Relaxed surfaces of RbLiZnO2 (I-4m2)

Miller indices refer to the conventional cell with roughly a = 3.5 Å, c = 11.3 Å. A slab's termination, or an adsorbate's site, needn't be the most stable one. Unless it was free, the lattice is the bulk crystal's, which may come from another functional.

A (001) slab (6 Li, 12 O, 6 Rb and 6 Zn atoms), relaxed in r2SCAN+rVV10:
30
Lattice="4.9085 0 0 0 4.9085 0 0 0 32.9861" pbc="T T F"
Rb 0 0 8.29
O 2.454 0 9.85
O 0 2.454 9.851
Li 1.231 1.231 10.793
Zn 3.651 1.257 10.8
Zn 1.257 3.651 10.8
Li 3.678 3.678 10.793
O 0 0 11.703
O 2.454 2.454 11.794
Rb 2.454 0 13.647
Rb 0 2.454 13.647
O 0 0 15.54
O 2.454 2.454 15.545
Zn 1.227 1.227 16.493
Li 3.681 1.227 16.493
Li 1.228 3.681 16.493
Zn 3.682 3.681 16.493
O 2.454 0 17.441
O 0 2.454 17.446
Rb 0 0 19.339
Rb 2.454 2.454 19.339
O 2.454 0 21.193
O 0 2.454 21.283
Li 1.231 1.223 22.193
Zn 3.651 1.197 22.186
Zn 1.257 3.711 22.186
Li 3.678 3.685 22.193
O 0 0 23.135
O 2.454 2.454 23.136
Rb 0 2.454 24.696

A (001) slab (3 Li, 6 O, 3 Rb and 3 Zn atoms), relaxed in r2SCAN+rVV10 with the first 5 atoms held:
15
Lattice="3.4709 0 0 0 3.4709 0 0 0 31.0889" pbc="T T F"
Rb 1.735 1.735 13.645
O 0 0 15.543
Li 1.735 0 16.493
Zn 0 1.735 16.493
O 1.735 1.735 17.444
Rb 0 0 7.941
O 1.735 1.735 9.663
Zn 1.735 0 10.687
Li 0 1.735 10.704
O 0 0 11.579
Rb 0 0 19.475
O 1.735 1.735 21.207
Zn 1.735 0 22.239
Li 0 1.735 22.254
O 0 0 22.894

A (105) slab (12 Li, 24 O, 12 Rb and 12 Zn atoms), relaxed in r2SCAN+rVV10 with the first 22 atoms held:
60
Lattice="6.9417 0 0 -1.7354 10.3793 0 0 0 27.3272" pbc="T T F"
Rb 1.735 4.576 11.759
Rb 5.206 4.576 11.759
Li 0 9.04 12.235
Li 3.471 9.04 12.235
O 0 7.068 12.393
O 3.471 7.068 12.393
O 1.735 9.562 13.03
O 5.206 9.562 13.03
Zn 1.735 7.589 13.187
Zn 5.206 7.589 13.187
Rb 1.735 1.674 13.664
Rb 5.206 1.674 13.664
Li 0 6.139 14.14
Li 3.471 6.139 14.14
O 0 4.166 14.297
O 3.471 4.166 14.297
O 1.735 6.66 14.934
O 5.206 6.66 14.934
Zn 1.735 4.688 15.092
Zn 5.206 4.688 15.092
Rb 0 9.152 15.568
Rb 3.471 9.152 15.568
Rb 0.003 0.629 7.903
Li 1.738 4.636 8.601
Li 5.206 4.632 8.595
O 1.678 2.63 8.74
O 5.265 2.628 8.739
Zn 3.472 3.069 9.3
O 3.473 5.071 9.284
O -0.001 5.157 9.345
Zn 0 3.225 9.519
Rb 1.735 7.428 9.854
Rb 5.197 7.385 9.912
Li 1.758 1.624 10.359
Li 5.185 1.623 10.358
O -0.026 9.914 10.493
O 3.497 9.914 10.494
Zn 0 0.126 11.244
Zn 3.471 0.098 11.156
O 0 2.092 11.243
O 3.471 2.062 11.192
Li 0 3.233 16.039
Li 3.471 3.253 16.124
O 0.001 1.227 16.284
O 3.472 1.257 16.363
O 1.696 3.776 16.885
O 5.247 3.778 16.887
Zn 1.729 1.789 17.018
Zn 5.214 1.79 17.019
Rb -0.005 6.221 17.353
Rb 3.465 6.118 17.472
Li 0.001 0.237 17.991
Li 3.472 0.754 18.385
O 5.21 8.59 18.352
O 1.735 8.37 18.57
O 1.666 0.732 18.748
O 5.277 0.728 18.746
Zn 0.05 9.192 18.831
Zn 3.424 9.185 18.822
Rb 0.002 2.799 19.499
